Relaxed structures: amorphous SiO2/HfO2 with an oxide layer of 75% Ga and 25% B

Each slab has the added oxide between SiO2 below and HfO2 above. Learned potentials melted, quenched and relaxed it. DFT then relaxed only its middle, for up to 12 steps.

A slab (B2Ga6Hf24O108Si24), relaxed in r2SCAN:
164
Lattice="10.5 0 0 0 10.5 0 0 0 29" pbc="T T F"
O 5.676 0.878 5.342
O 5.989 3.707 5.474
O 4.788 8.552 5.558
O 7.83 5.786 5.75
O 5.156 6.067 6.104
Si 5.959 2.256 6.224
O -0.001 6.681 6.197
O 2.629 6.923 6.236
Si 5.198 10.013 6.161
Si 6.423 5.077 6.25
Si 4.192 7.309 6.464
O 2.158 2.069 6.618
O 1.403 4.589 6.614
Si 8.938 6.659 6.604
O 8.448 8.192 6.597
O 8.978 0.225 6.832
O 7.445 2.252 6.847
O 3.774 10.405 6.83
Si 1.363 6.176 6.937
O 10.113 2.678 7.14
O 6.44 9.789 7.182
O 4.737 2.256 7.324
Si 1.163 3.161 7.3
Si 3.377 1.341 7.414
Si 8.837 1.728 7.445
Si 8.029 9.513 7.39
O 6.666 4.734 7.844
O 8.926 6.031 8.115
O 4.245 7.67 8.062
O 1.363 6.406 8.565
O 6.693 7.176 8.685
Si 7.486 5.762 8.798
O 2.813 1.052 8.911
O 1.645 3.34 8.856
O 8.263 9.516 9
O 8.643 1.626 9.052
Si 5.213 7.354 9.302
Si 2.587 2.411 9.835
O 4.891 5.814 9.792
Si 8.465 0.315 9.988
O 3.926 3.315 10.074
Si 1.241 6.131 10.12
O 7.798 5.314 10.306
O 10.435 5.245 10.542
O 5.01 8.274 10.596
Si 4.015 4.811 10.707
O 2.516 5.422 10.756
O 1.107 7.608 10.822
O 9.799 10.42 10.826
O 7.321 0.725 11.093
O 1.992 2.029 11.271
Si 9.049 5.579 11.291
O 9.254 7.172 11.827
O 4.553 4.752 12.216
Si 0.279 7.669 12.195
Si 5.481 8.201 12.153
Si 9.933 0.01 12.436
O 6.712 7.233 12.433
O 5.817 9.717 12.502
Si 7.037 0.259 12.645
O 8.697 4.93 12.718
O 0.017 1.454 12.786
Si 1.448 2.263 12.795
O 0.304 9.153 12.901
O 1.243 3.889 12.951
O 8.495 10.192 13.107
O 0.923 6.607 13.235
O 4.268 7.679 13.196
Ga 4.356 5.789 13.637
Hf 7.911 6.414 13.805
O 6.565 1.174 13.893
Si 1.202 5.15 13.947
O 2.297 1.699 14.002
O 5.972 5.842 14.536
O 2.747 5.46 14.586
O 9.1 7.701 14.639
Ga 4.045 8.676 14.86
O 2.409 9.46 14.894
O 0.184 4.972 15.142
O 5.644 9.487 15.177
O 0.048 0.315 15.273
Si 5.882 0.585 15.279
B 6.406 4.745 15.319
Hf 0.071 8.791 15.349
O 4.452 1.341 15.5
O 9.184 2.306 15.524
O 7.798 4.943 15.461
B 10.299 1.593 15.71
O 5.545 3.816 15.651
Hf 2.481 0.76 15.837
Ga 9.348 4.041 16.004
O 4.17 7.376 16.191
O 0.914 2.206 16.336
Ga 2.677 6.311 16.329
O 1.255 7.46 16.355
O 6.618 1.068 16.672
Hf 5.268 2.493 17.242
O 9.716 8.867 17.166
O 3.872 10.038 17.386
O 2.771 4.913 17.532
O 1.519 10.391 17.508
O 3.196 2.158 17.64
O 10.157 4.251 17.682
Hf 1.478 3.274 18.011
O 6.588 3.745 17.973
Hf 4.853 8.412 18.031
O 6.765 9.06 17.962
Hf 1.113 8.532 18.226
Ga 8.463 8.191 18.403
O 8.067 6.399 18.548
O 2.812 7.509 18.624
O 5.156 6.559 18.848
O 8.733 1.196 19.034
O 5.218 1.373 19.039
Hf 3.218 0.497 19.08
Hf 6.995 0.279 19.159
O 10.366 7.312 19.15
Hf 6.594 5.123 19.29
Hf 9.863 5.429 19.342
O 1.326 1.841 19.407
Hf 3.322 5.687 19.402
Ga 10.373 0.713 19.663
O 1.371 4.602 19.706
O 4.64 9.448 19.773
O 4.705 4.296 19.854
O 8.357 4.271 19.936
O 8.319 9.301 19.891
O 1.278 9.748 19.867
O 3.085 0.255 21.473
O 6.584 0.258 21.474
O 10.077 0.26 21.474
O 3.086 5.505 21.472
O 6.583 5.508 21.472
O 10.077 5.509 21.473
O 3.089 2.979 21.664
O 6.59 2.982 21.67
O 10.089 2.983 21.67
O 3.09 8.229 21.665
O 6.59 8.232 21.67
O 10.088 8.234 21.67
Hf 1.339 4.096 21.956
Hf 4.839 4.096 21.956
Hf 8.338 4.099 21.959
Hf 1.34 9.345 21.957
Hf 4.84 9.346 21.958
Hf 8.338 9.349 21.961
Hf 3.089 1.51 23.056
Hf 6.589 1.511 23.059
Hf 10.088 1.513 23.059
Hf 3.09 6.759 23.055
Hf 6.589 6.759 23.058
Hf 10.088 6.762 23.058
O 1.336 0.216 23.426
O 4.84 0.216 23.429
O 8.334 0.22 23.434
O 1.336 5.466 23.424
O 4.839 5.465 23.428
O 8.334 5.469 23.431
O 1.342 2.658 23.483
O 4.837 2.658 23.483
O 8.34 2.661 23.485
O 1.341 7.907 23.482
O 4.838 7.907 23.484
O 8.34 7.91 23.485

A slab (B2Ga6Hf24O108Si24), relaxed in r2SCAN:
164
Lattice="10.5 0 0 0 10.5 0 0 0 28" pbc="T T F"
O 0.797 4.043 5.044
O 8.543 4.627 5.02
O 10.306 6.548 5.042
O 1.223 1.496 5.052
O 3.434 2.932 5.336
O 5.775 4.204 5.281
O 0.224 9.252 5.38
Si 10.056 5 5.525
Si 1.808 2.898 5.66
Si 1.114 0.074 5.833
Si 7.151 4.893 5.844
O 6.842 6.506 5.876
O 2.092 7.518 5.873
Si 0.482 7.724 5.925
O 2.669 10.062 5.886
Si 4.738 3.371 6.239
O 4.549 8.046 6.182
Si 3.081 8.616 6.52
Si 5.918 7.465 6.814
O 5.706 2.26 7.009
O 0.391 0.531 7.201
O 10.038 4.964 7.156
O 1.788 3.089 7.298
O 7.397 4.171 7.291
O 6.677 8.809 7.295
O 8.363 1.619 7.386
O 4.088 4.281 7.435
O 0.072 7.45 7.5
Si 7.131 2.637 7.776
Si 9.507 0.617 8.008
O 5.611 6.534 8.106
O 2.691 8.867 8.086
O 8.942 9.605 8.113
Si 2.647 4.184 8.17
O 1.87 5.605 8.16
Si 0.286 5.98 8.181
Si 7.537 9.067 8.641
O 4.207 0.449 9.091
O 6.575 2.291 9.255
Si 3.056 9.789 9.406
O 9.85 1.119 9.505
O 6.746 10.241 9.477
O 7.381 7.746 9.569
Si 5.692 0.95 9.683
O 2.973 3.757 9.684
O 10.382 5.946 9.72
Si 6.196 6.595 9.654
O 1.577 10.251 9.914
O 6.979 5.38 10.431
O 4.839 6.731 10.531
Si 0.522 0.783 10.562
O 3.657 8.967 10.66
O 1.372 2.089 10.839
O 2.129 6.874 10.909
Si 2.319 3.318 11.082
Si 0.765 6.042 11.091
O 5.365 1.407 11.194
Si 3.615 7.475 11.299
O 1.255 4.48 11.545
O 10.293 0.375 11.965
Si 6.966 5.09 12.049
O 3.452 2.998 12.165
O 10.19 6.26 12.234
Si 5.007 2.542 12.287
O 5.818 3.934 12.255
O 8.252 4.34 12.731
O 6.815 6.52 12.825
O 3.808 7.361 12.868
O 6.817 9.242 12.954
B 10.235 1 13.181
Hf 10.297 4.51 13.288
O 0.185 2.325 13.402
O 5.313 1.61 13.613
O 8.113 1.642 13.612
Ga 6.897 0.359 13.743
Si 7.138 7.846 13.752
O 1.237 5.351 14.173
O 8.658 7.891 14.302
O 10.252 0.242 14.373
O 2.639 1.258 14.432
Ga 7.808 3.269 14.391
Ga 4.257 7.664 14.572
O 6.063 7.76 15.028
O 3.635 9.367 15.001
O 6.309 3.9 15.149
O 9.394 4.026 15.115
Ga 9.769 9.072 15.112
Hf 4.327 0.786 15.221
Hf 1.025 1.817 15.299
O 6.288 0.046 15.503
Ga 1.4 6.425 15.537
O 0.848 8.257 15.626
O 2.163 3.481 15.84
O 3.123 6.997 15.906
O 4.433 2.341 16.64
O 8.651 9.459 16.633
Hf 2.518 9.068 16.722
O 1.358 0.266 16.766
O 7.865 2.655 16.932
O 0.158 2.431 17.034
Si 3.2 3.438 17.012
O 0.501 5.616 16.982
Hf 6.215 3.945 17.09
Hf 6.263 9.26 17.114
O 7.746 5.257 17.227
O 4.222 10.35 17.17
Hf 9.494 4.123 17.288
O 4.178 4.728 17.287
O 5.036 7.866 17.629
B 8.918 8.617 17.7
O 7.711 8.071 18.175
O 10.101 8.236 18.176
O 2.423 7.838 18.32
O 2.682 2.656 18.363
Hf 4.081 6.408 18.549
Hf 0.777 1.285 18.579
Hf 4.328 1.282 18.616
Hf 7.927 1.665 18.692
O 5.981 2.604 18.729
Hf 0.758 6.679 18.692
O 6.211 0.018 18.807
Ga 7.692 6.314 18.8
O 9.51 0.312 19.027
O 9.362 2.967 19.031
O 5.96 5.55 19.063
O 9.472 5.585 19.09
O 2.497 0.224 19.153
O 2.384 5.431 19.157
O 0.73 1.339 20.745
O 4.236 1.335 20.739
O 7.741 1.335 20.74
O 4.245 6.59 20.745
O 7.74 6.588 20.748
O 0.739 6.591 20.753
O 0.737 4.065 20.943
O 4.24 4.062 20.93
O 7.739 4.061 20.939
O 0.735 9.31 20.945
O 4.236 9.31 20.939
O 7.739 9.307 20.941
Hf 2.49 5.181 21.229
Hf 5.99 5.179 21.227
Hf 9.487 5.18 21.235
Hf 2.486 10.427 21.228
Hf 5.988 10.424 21.222
Hf 9.486 10.428 21.229
Hf 0.736 2.592 22.329
Hf 4.238 2.592 22.321
Hf 7.737 2.588 22.326
Hf 0.737 7.843 22.339
Hf 4.239 7.841 22.332
Hf 7.737 7.84 22.335
O 2.486 1.3 22.696
O 5.989 1.296 22.691
O 9.483 1.297 22.702
O 2.496 6.549 22.704
O 5.989 6.546 22.705
O 9.487 6.548 22.711
O 2.491 3.74 22.751
O 5.985 3.738 22.752
O 9.485 3.739 22.759
O 2.487 8.992 22.759
O 5.987 8.99 22.755
O 9.485 8.991 22.763

A slab (B2Ga6Hf24O108Si24), relaxed in r2SCAN:
164
Lattice="10.5 0 0 0 10.5 0 0 0 29" pbc="T T F"
O 5.078 5.465 5.447
O 4.267 8.167 5.394
O 4.216 2.88 5.522
O 3.462 0.288 5.637
O 9.48 2.924 5.834
O 1.594 2.156 5.916
O 6.843 3.628 5.886
O 1.657 8.867 6.033
Si 5.261 3.991 6.147
Si 5.203 6.975 6.073
Si 3.259 9.254 6.144
Si 3.172 1.799 6.193
O 6.788 7.422 6.175
O 10.28 0.239 6.269
O 8.656 5.58 6.356
O 9.494 8.159 6.405
Si 0.085 1.847 6.465
Si 8.335 3.964 6.461
Si 8.275 7.118 6.837
Si 0.212 9.227 6.756
O 4.516 6.729 7.513
O 3.715 9.208 7.714
O 3.427 1.845 7.804
O 4.916 3.97 7.759
O 8.313 3.641 8.041
O 0.013 2.103 8.067
O 0.502 9.185 8.375
O 8.092 7.309 8.457
Si 3.869 7.798 8.512
Si 4.4 2.756 8.733
Si 9.313 2.744 8.935
O 2.362 7.375 8.94
O 5.733 1.923 9.128
O 8.292 1.522 9.401
Si 0.971 8.074 9.499
O 5.066 8.141 9.55
O 10.233 6.991 9.78
Si 8.654 7.524 9.952
O 3.955 3.466 10.129
Si 6.868 1.41 10.156
O 10.026 3.235 10.325
O 4.788 5.967 10.681
O 7.329 6.837 10.725
Si 5.752 7.254 10.728
O 8.791 8.939 10.681
O 6.423 10.442 10.714
O 1.203 8.914 10.846
O 1.747 1.847 11.027
Si 4.307 4.565 11.298
O 3.911 0.114 11.421
Si 0.189 2.199 11.396
O 6.95 2.258 11.527
Ga 10.202 9.635 11.588
O 9.818 0.917 11.72
Si 5.343 9.906 11.773
Si 2.679 0.957 12.033
O 5.468 8.302 11.969
O 2.933 4.796 12.109
O 5.557 4.223 12.294
Si 6.661 3.159 12.82
O 1.651 0.067 12.857
O 0.353 3.076 12.86
O 3.305 2.093 13.088
O 8.17 3.712 13.242
Ga 2.277 3.702 13.33
O 10.155 8.948 13.41
O 5.601 10.388 13.358
Si 9.64 3.684 13.885
O 10.252 5.18 14.013
O 6.038 2.481 14.132
O 7.669 9.006 14.21
Ga 4.576 1.474 14.427
Si 9.135 8.565 14.619
Si 6.212 9.508 14.628
Hf 1.276 9.734 14.586
O 3.419 0.012 14.923
O 2.158 8.078 14.933
O 2.404 4.038 15.05
B 10.146 6.054 15.045
O 9.164 6.996 14.992
O 5.347 8.284 15.132
O 9.711 2.954 15.329
O 6.378 0.242 15.714
Ga 3.708 8.237 15.847
O 9.826 9.396 15.842
O 1.358 0.468 16.153
O 0.408 5.926 16.183
O 4.005 1.898 16.254
Ga 2.216 5.273 16.284
Si 2.949 0.568 16.499
B 7.23 0.611 16.721
O 3.447 6.621 16.791
O 7.6 1.876 17.06
O 3.596 9.63 17.19
Hf 9.448 2.8 17.276
O 7.69 10.141 17.606
O 8.431 4.576 17.749
O 3.023 4.407 17.871
O 0.629 7.871 17.903
O 0.373 4.128 17.991
O 8.565 7.693 18.002
Hf 9.753 9.447 17.978
O 2.63 1.241 18.09
O 10.1 1.044 18.217
Hf 4.257 2.616 18.157
Hf 9.921 6.109 18.174
O 5.401 7.878 18.222
O 5.622 4.112 18.358
Hf 4.602 5.979 18.412
O 5.431 1.057 18.664
Ga 4.692 9.64 18.736
Hf 7.317 0.704 19.438
Hf 1.717 4.24 19.549
Hf 7.351 4.466 19.455
Hf 1.824 7.944 19.541
Hf 7.129 7.877 19.467
Hf 1.354 0.988 19.603
O 0.645 9.599 19.645
O 0.797 6.098 19.679
O 8.107 2.59 19.835
O 6.144 6.103 19.771
O 8.656 6.03 19.931
O 3.318 6.278 19.866
O 3.26 9.445 19.909
O 8.594 9.604 19.89
O 3.319 2.797 19.959
O 6.107 9.583 19.955
O 0.627 2.693 20.125
O 2.131 0.87 21.599
O 7.381 0.867 21.599
O 2.131 4.368 21.6
O 7.379 4.369 21.6
O 2.131 7.869 21.598
O 7.382 7.865 21.598
O 4.659 0.869 21.799
O 9.911 0.866 21.798
O 4.659 4.372 21.799
O 9.909 4.363 21.799
O 4.66 7.869 21.797
O 9.91 7.866 21.796
Hf 3.549 2.62 22.083
Hf 8.798 2.615 22.084
Hf 3.548 6.121 22.084
Hf 8.799 6.115 22.083
Hf 3.549 9.618 22.083
Hf 8.8 9.617 22.083
Hf 0.887 0.864 23.186
Hf 6.134 0.867 23.186
Hf 0.885 4.363 23.186
Hf 6.134 4.369 23.187
Hf 0.884 7.865 23.185
Hf 6.136 7.867 23.185
O 2.183 2.616 23.556
O 4.989 2.621 23.611
O 7.429 2.616 23.555
O 10.241 2.614 23.611
O 2.183 6.119 23.557
O 4.992 6.121 23.61
O 7.433 6.12 23.558
O 10.242 6.115 23.608
O 2.183 9.617 23.556
O 4.991 9.617 23.61
O 7.431 9.62 23.555
O 10.241 9.615 23.61

A slab (B2Ga6Hf24O108Si24), relaxed in r2SCAN:
164
Lattice="10.5 0 0 0 10.5 0 0 0 29" pbc="T T F"
O 6.141 0.869 5.401
O 4.824 8.987 5.521
O 6.362 3.542 5.627
O 5.346 5.989 5.579
O 8.602 1.873 5.687
O 3.577 0.885 6.021
Si 7.016 2.098 6.027
Si 4.957 0.007 6.129
O 0.947 1.643 6.161
O 10.083 3.88 6.15
O 9.335 6.486 6.211
Si 5.143 7.518 6.189
O 1.465 5.712 6.255
Si 9.977 2.309 6.496
Si 5.979 4.816 6.557
Si 10.425 5.354 6.707
O 6.708 7.78 6.669
Si 2.174 0.802 6.841
O 1.809 9.721 6.813
Si 7.979 6.825 7.087
O 3.753 7.246 7.052
O 7.331 5.355 7.276
Si 2.366 6.455 7.406
O 6.782 2.084 7.64
O 5.356 10.391 7.726
O 5.014 4.557 7.837
O 9.706 1.882 8.043
O 1.222 7.476 7.951
Si 1.21 9.049 8.161
O 10.347 5.186 8.322
O 2.41 1.189 8.438
O 8.545 7.534 8.407
O 10.334 9.829 8.436
Si 6.513 0.741 8.497
O 2.702 5.34 8.533
O 7.905 10.429 8.516
Si 9.359 0.531 8.877
Si 4.13 4.897 9.154
O 2.051 9.447 9.518
Si 2.362 0.514 9.908
Si 10.134 5.069 9.92
O 6.106 1.074 9.982
O 4.067 3.597 10.14
O 4.666 6.118 10.097
Si 8.566 7.543 10.065
O 9.317 0.953 10.406
O 9.893 3.546 10.409
O 8.87 5.976 10.396
O 1.317 1.61 10.538
O 9.756 8.473 10.743
O 3.698 0.485 10.798
O 0.914 5.583 10.753
Si 10.334 2.103 10.912
O 7.257 8.063 10.861
Si 5.224 0.723 11.272
Si 4.472 6.191 11.727
Si 4.329 3.376 11.754
O 1.184 10.009 12.032
O 5.284 2.112 12.111
O 2.922 6.312 12.141
Si 0.042 8.782 12.132
O 5.847 9.976 12.068
Si 1.351 6.008 12.25
O 4.995 4.754 12.31
O 5.238 7.435 12.344
Si 6.474 8.475 12.257
O 10.168 1.887 12.512
O 2.929 3.054 12.454
O 0.586 7.38 12.666
Si 0.317 0.493 13.056
O 9.774 9.741 13.303
O 0.987 4.9 13.392
O 7.327 8.368 13.608
Ga 1.9 3.438 13.815
O 1.235 1.325 14.143
O 3.339 7.294 15.001
B 1.976 1.308 15.308
O 2.599 2.599 15.394
O 1.113 7.885 15.35
Ga 7.503 8.454 15.421
B 2.074 6.927 15.458
O 2.029 0.319 16.137
O 1.911 5.702 16.066
O 8.609 7.02 16.117
O 8.86 9.601 16.128
O 5.495 1.447 16.186
O 5.832 8.879 16.185
Ga 6.896 2.733 16.345
O 8.21 3.958 16.341
Ga 4.206 8.113 16.292
Ga 10.131 8.115 16.295
Ga 4.117 2.726 16.531
O 5.512 4.016 16.495
Hf 8.857 5.35 17.558
O 7.45 1.51 17.741
O 3.925 6.784 17.732
O 3.678 9.369 17.673
O 0.1 4.134 17.787
O 0.079 6.691 17.791
O 0.264 9.252 17.799
O 3.585 1.496 17.919
O 3.429 4.099 17.878
Hf 5.499 10.47 17.927
O 0.157 1.307 18.021
Hf 1.707 5.263 18.009
O 7.013 6.257 18.052
Hf 9.008 10.432 18.081
Hf 1.903 0.059 18.172
Hf 5.254 5.278 18.161
O 7.211 9.484 18.178
O 8.582 3.826 19.196
Hf 10.439 2.773 19.357
O 5.459 3.675 19.4
Hf 7.223 7.84 19.45
Hf 7.143 2.477 19.525
Hf 3.464 2.715 19.521
Hf 0.177 7.855 19.46
Hf 3.681 7.917 19.463
O 5.372 8.926 19.553
O 1.961 9.021 19.608
O 9.02 9.026 19.622
O 1.733 3.743 19.661
O 5.497 1.098 19.75
O 1.924 6.448 19.755
O 8.933 6.517 19.848
O 2.016 1.194 19.901
O 8.866 1.262 19.911
O 5.26 6.389 19.939
O 0.149 2.332 21.547
O 3.643 2.335 21.545
O 7.151 2.332 21.544
O 0.148 7.582 21.542
O 3.643 7.584 21.542
O 7.151 7.582 21.54
O 0.154 5.054 21.738
O 3.651 5.058 21.737
O 7.153 5.056 21.732
O 0.152 10.306 21.737
O 3.651 10.309 21.736
O 7.152 10.307 21.738
Hf 1.901 0.926 22.03
Hf 5.402 0.924 22.028
Hf 8.903 0.924 22.03
Hf 1.901 6.175 22.029
Hf 5.403 6.174 22.023
Hf 8.904 6.173 22.025
Hf 0.152 3.589 23.131
Hf 3.651 3.591 23.128
Hf 7.153 3.59 23.125
Hf 0.151 8.837 23.127
Hf 3.65 8.841 23.126
Hf 7.152 8.836 23.125
O 1.9 2.299 23.502
O 5.401 2.3 23.496
O 8.902 2.296 23.5
O 1.899 7.548 23.498
O 5.401 7.548 23.491
O 8.901 7.545 23.494
O 1.904 4.741 23.558
O 5.404 4.74 23.552
O 8.901 4.739 23.554
O 1.902 9.99 23.556
O 5.401 9.988 23.555
O 8.902 9.987 23.557

A slab (B2Ga6Hf24O108Si24), relaxed in r2SCAN:
164
Lattice="10.5 0 0 0 10.5 0 0 0 29" pbc="T T F"
O 1.266 4.502 5.471
O 9.204 5.132 5.648
O 0.423 7.21 5.58
O 2.024 1.841 5.797
O 6.231 4.824 5.836
O 7.524 7.031 5.905
O 1.295 9.807 5.865
Si 0.225 5.643 6.036
O 9.134 9.117 6.019
O 6.347 9.361 5.986
O 3.734 3.728 6.18
Si 7.704 5.474 6.243
Si 2.143 3.384 6.3
Si 0.193 8.676 6.305
O 3.873 10.435 6.388
Si 2.305 0.413 6.53
Si 7.675 8.526 6.466
Si 4.957 4.532 6.865
Si 5.14 9.681 7.061
O 4.251 5.845 7.503
O 0.579 5.734 7.63
O 1.551 3.405 7.842
O 7.866 5.01 7.791
O 4.654 8.32 7.801
O 0.396 8.59 7.896
O 2.048 0.667 8.114
O 5.615 3.677 8.082
O 7.579 8.41 8.092
O 5.914 10.472 8.263
O 7.849 2.363 8.531
Si 7.139 3.821 8.611
Si 4.088 7.032 8.591
Si 1.022 4.642 8.754
O 2.556 7.418 8.941
Si 7.001 9.549 9.086
Si 1.189 8.236 9.244
O 8.308 10.444 9.413
Si 2.27 0.51 9.743
Si 7.856 1.416 9.847
O 10.227 4.646 9.801
O 5.009 6.572 9.836
O 1.998 5.17 9.968
O 6.838 4.518 10.086
O 1.573 9.583 10.058
O 0.342 7.27 10.25
O 3.827 0.515 10.266
O 6.42 8.899 10.429
O 6.375 1.285 10.459
O 1.533 1.69 10.619
Si 0.598 5.734 10.733
Si 6.009 5.724 10.763
O 8.888 1.997 10.885
Si 5.051 0.901 11.293
O 7.015 6.739 11.631
Si 6.317 8.497 11.992
O 5.17 5.21 12.101
Si 1.388 1.984 12.219
O 4.804 2.191 12.182
O 0.511 5.551 12.303
O 5.399 10.146 12.339
Si 8.903 2.621 12.353
O 8.328 4.118 12.386
O 4.952 7.821 12.606
O 10.464 2.523 12.72
O 2.388 3.174 12.787
O 1.814 0.672 13.046
O 7.516 8.783 13.059
Si 4.534 6.365 13.184
O 2.968 6.268 13.283
O 7.952 1.744 13.366
Hf 7.275 5.391 13.402
Ga 4.019 2.586 13.709
Ga 2.199 4.731 13.803
Ga 10.383 6.378 13.826
O 0.287 8.128 13.997
Ga 4.81 9.925 14.177
O 8.639 6.263 14.336
B 7.449 9.073 14.422
O 6.505 3.696 14.548
O 5.508 6.061 14.475
O 3.259 9.141 14.676
O 4.061 1.131 14.836
Si 7.658 2.517 14.774
O 3.727 4.043 14.774
Hf 2.154 0.188 14.914
O 0.758 5.061 14.859
O 6.286 9.393 15.024
O 8.994 3.35 15.054
O 8.556 8.991 15.223
Si 10.14 8.705 15.353
O 0.362 10.136 15.726
Ga 5.251 4.464 15.8
O 7.194 1.565 15.947
O 1.232 2.022 15.939
Hf 10.497 3.664 16.256
O 0.051 7.742 16.576
O 4.814 3.176 17.161
O 9.369 5.239 17.241
O 6.157 5.353 17.224
O 1.568 4.643 17.408
O 2.55 10.455 17.401
Hf 0.442 0.868 17.509
O 9.591 2.328 17.58
O 9.11 10.339 17.683
Hf 7.589 1.243 17.839
O 5.636 0.333 17.93
Hf 0.47 6.314 17.925
Hf 3.942 1.516 18.019
Hf 7.776 6.341 18.019
O 2.282 7.356 18.531
O 1.799 2.099 18.611
O 7.151 8.237 18.59
O 7.052 2.773 18.906
O 9.47 7.274 18.923
Hf 5.711 4.108 18.985
B 3.542 6.974 19.023
Hf 2.454 9.369 19.135
Hf 2.19 3.946 19.214
O 4.298 8.113 19.201
Hf 8.988 9.155 19.25
Ga 5.806 9.417 19.258
O 3.83 5.67 19.39
O 0.534 10.081 19.367
O 4.043 2.974 19.484
O 7.218 5.474 19.62
O 7.471 0.022 19.699
O 3.886 0.157 19.69
O 0.725 5.319 19.704
O 2.231 4.148 21.305
O 5.734 4.14 21.308
O 9.23 4.143 21.305
O 2.225 9.394 21.305
O 5.732 9.391 21.31
O 9.222 9.394 21.308
O 2.231 1.418 21.506
O 5.731 1.415 21.513
O 9.229 1.419 21.509
O 2.229 6.671 21.49
O 5.728 6.664 21.498
O 9.226 6.668 21.495
Hf 0.478 0.304 21.794
Hf 3.979 0.304 21.8
Hf 7.48 0.301 21.801
Hf 7.478 5.549 21.788
Hf 0.477 5.553 21.783
Hf 3.976 5.551 21.788
Hf 2.231 2.89 22.891
Hf 5.732 2.886 22.895
Hf 9.232 2.889 22.893
Hf 2.227 8.134 22.884
Hf 5.729 8.132 22.888
Hf 9.227 8.133 22.887
O 0.482 1.738 23.322
O 3.98 1.738 23.327
O 7.482 1.736 23.329
O 0.48 4.179 23.256
O 3.978 4.178 23.26
O 7.483 4.177 23.263
O 0.478 6.983 23.31
O 3.975 6.982 23.314
O 7.477 6.98 23.315
O 0.474 9.423 23.259
O 3.973 9.422 23.262
O 7.476 9.421 23.268

A slab (B2Ga6Hf24O108Si24), relaxed in r2SCAN:
164
Lattice="10.5 0 0 0 10.5 0 0 0 29" pbc="T T F"
O 4.432 2.27 5.429
O 1.666 3.479 5.546
O 6.175 0.134 5.714
O 7.003 2.709 5.847
O 9.395 3.806 5.773
O 8.606 9.774 6.098
Si 5.783 1.675 6.156
Si 3.135 2.977 6.162
O 7.207 5.324 6.389
O 6.801 7.912 6.371
O 0.163 8.031 6.421
Si 0.353 3.848 6.497
Si 7.929 3.869 6.5
Si 7.053 9.508 6.541
O 0.58 0.2 6.654
O 3.737 4.37 6.727
Si 10.016 9.482 6.837
O 2.503 6.864 6.874
O 0.433 5.36 7.114
O 2.725 1.775 7.167
Si 6.63 6.561 7.276
Si 0.928 6.899 7.327
Si 3.577 5.791 7.473
O 0.365 2.667 7.644
O 5.041 6.431 7.565
Si 1.262 1.297 7.657
O 5.627 1.62 7.791
O 8.175 3.65 8.086
O 6.676 9.743 8.113
O 9.646 9.429 8.406
O 7.392 6.573 8.721
Si 6.426 0.661 8.848
O 2.892 5.455 8.904
O 0.65 7.372 8.882
O 1.536 0.612 9.086
O 7.923 1.244 9.111
Si 8.11 2.816 9.468
Si 10.16 8.479 9.602
O 9.596 5.306 9.969
Si 8.317 6.333 10.031
O 5.442 0.542 10.143
O 6.803 3.419 10.24
Si 3.65 5.984 10.247
O 4.449 7.452 10.173
O 9.412 2.841 10.419
O 8.957 7.764 10.387
Si 1.552 10.45 10.553
O 1.379 3.65 10.719
O 0.312 9.435 10.727
O 4.731 4.922 10.758
O 2.812 9.441 10.768
Si 10.293 4.126 10.888
Si 6.253 4.601 11.21
O 7.262 5.864 11.151
O 3.836 2.363 11.319
O 2.564 6.636 11.327
Si 3.432 8.063 11.3
O 1.55 1.138 11.64
Si 5.005 1.216 11.566
Si 2.247 2.63 11.714
O 6.419 1.429 12.315
O 10.049 4.538 12.43
O 4.212 0.266 12.641
O 6.254 4.145 12.731
O 4.002 8.226 12.83
O 2.064 3.23 13.199
Ga 0.759 4.43 13.736
Si 4.175 9.585 13.696
B 6.922 4.37 13.904
Hf 7.043 1.593 14.175
O 7.794 3.381 14.356
O 1.447 6.129 14.355
O 8.601 0.092 14.501
O 5.204 2.325 14.603
O 6.642 5.506 14.574
O 2.731 9.659 14.56
O 5.449 9.638 14.71
Ga 1.688 7.92 14.907
B 4.106 2.871 15.13
O 3.852 4.201 15.223
O 0.22 8.926 15.231
O 0.528 3.948 15.52
Si 9.708 10.155 15.584
Ga 2.135 0.489 15.71
Ga 2.579 5.372 15.67
O 0.309 0.946 15.875
O 3.24 1.962 15.857
O 3.122 7.261 15.878
O 7.005 1.097 16.192
Ga 6.644 5.772 16.306
Hf 6.473 9.598 16.392
O 7.172 7.612 16.482
Hf 0.066 2.813 17.011
O 8.932 9.832 17.023
O 7.746 4.569 17.261
O 2.42 0.16 17.511
O 2.33 5.477 17.521
O 5.21 5.965 17.543
O 5.021 8.726 17.508
O 5.209 3.267 17.649
O 5.334 0.691 17.806
O 8.943 1.897 17.883
Hf 6.907 2.209 17.897
Hf 3.582 7.289 17.892
Hf 3.622 1.999 18.012
O 1.776 2.8 17.969
O 9.305 6.825 18.041
O 1.519 8.026 17.992
Ga 7.617 7.569 18.268
O 10.363 4.084 18.654
Si 0.143 7.488 18.682
O 7.208 9.202 18.903
Hf 8.964 0.089 19.037
Hf 8.574 4.85 19.078
Hf 1.864 4.571 19.198
Hf 5.245 4.71 19.174
Hf 1.782 9.877 19.236
Hf 5.18 9.867 19.279
O 10.286 8.91 19.39
O 3.607 3.511 19.507
O 7.036 3.657 19.529
O 3.509 8.736 19.479
O 0.267 0.852 19.626
O 7.182 1.032 19.616
O 3.633 6.086 19.643
O 7.114 6.322 19.575
O 3.582 0.798 19.694
O 0.505 6.297 19.719
O 1.896 5.019 21.312
O 5.395 5.022 21.31
O 8.905 5.021 21.312
O 1.897 10.27 21.311
O 5.399 10.274 21.311
O 8.905 10.269 21.312
O 1.897 2.298 21.507
O 5.394 2.301 21.504
O 8.894 2.298 21.509
O 1.893 7.548 21.511
O 5.393 7.549 21.507
O 8.891 7.547 21.51
Hf 0.145 1.185 21.795
Hf 3.645 1.186 21.794
Hf 7.143 1.188 21.796
Hf 0.143 6.435 21.797
Hf 3.642 6.437 21.796
Hf 7.142 6.436 21.797
Hf 1.897 3.771 22.896
Hf 5.394 3.772 22.895
Hf 8.898 3.771 22.896
Hf 1.894 9.022 22.897
Hf 5.394 9.023 22.896
Hf 8.895 9.021 22.896
O 0.146 2.625 23.319
O 3.646 2.626 23.321
O 7.142 2.626 23.32
O 0.147 5.066 23.271
O 3.644 5.067 23.269
O 7.145 5.066 23.266
O 0.142 7.875 23.321
O 3.645 7.877 23.322
O 7.14 7.875 23.324
O 0.146 10.315 23.269
O 3.644 10.317 23.267
O 7.146 10.316 23.266
